Relaxed surfaces of Ti11N8Au4 (R-3m)

Miller indices refer to the conventional cell with roughly a = 3.0 Å, c = 103.0 Å. A slab's termination, or an adsorbate's site, needn't be the most stable one. Unless it was free, the lattice is the bulk crystal's, which may come from another functional.

A (0001) slab (4 Au, 8 N and 11 Ti atoms), relaxed in PBEsol:
23
Lattice="2.9893 0 0 -1.4947 2.5888 0 0 0 46.8248" pbc="T T F"
Au 0 0 7.368
Ti 1.495 0.863 9.513
N 0 1.726 10.619
Ti 0 0 11.826
N 1.495 0.863 13.062
Ti 0 1.726 14.298
N 0 0 15.504
Ti 1.495 0.863 16.607
Au 0 1.726 18.863
Ti 0 0 21.107
N 1.495 0.863 22.165
Ti 0 1.726 23.412
N 0 0 24.66
Ti 1.495 0.863 25.718
Au 0 1.726 27.962
Ti 0 0 30.218
N 1.495 0.863 31.321
Ti 0 1.726 32.527
N 0 0 33.763
Ti 1.495 0.863 34.999
N 0 1.726 36.205
Ti 0 0 37.312
Au 1.495 0.863 39.457
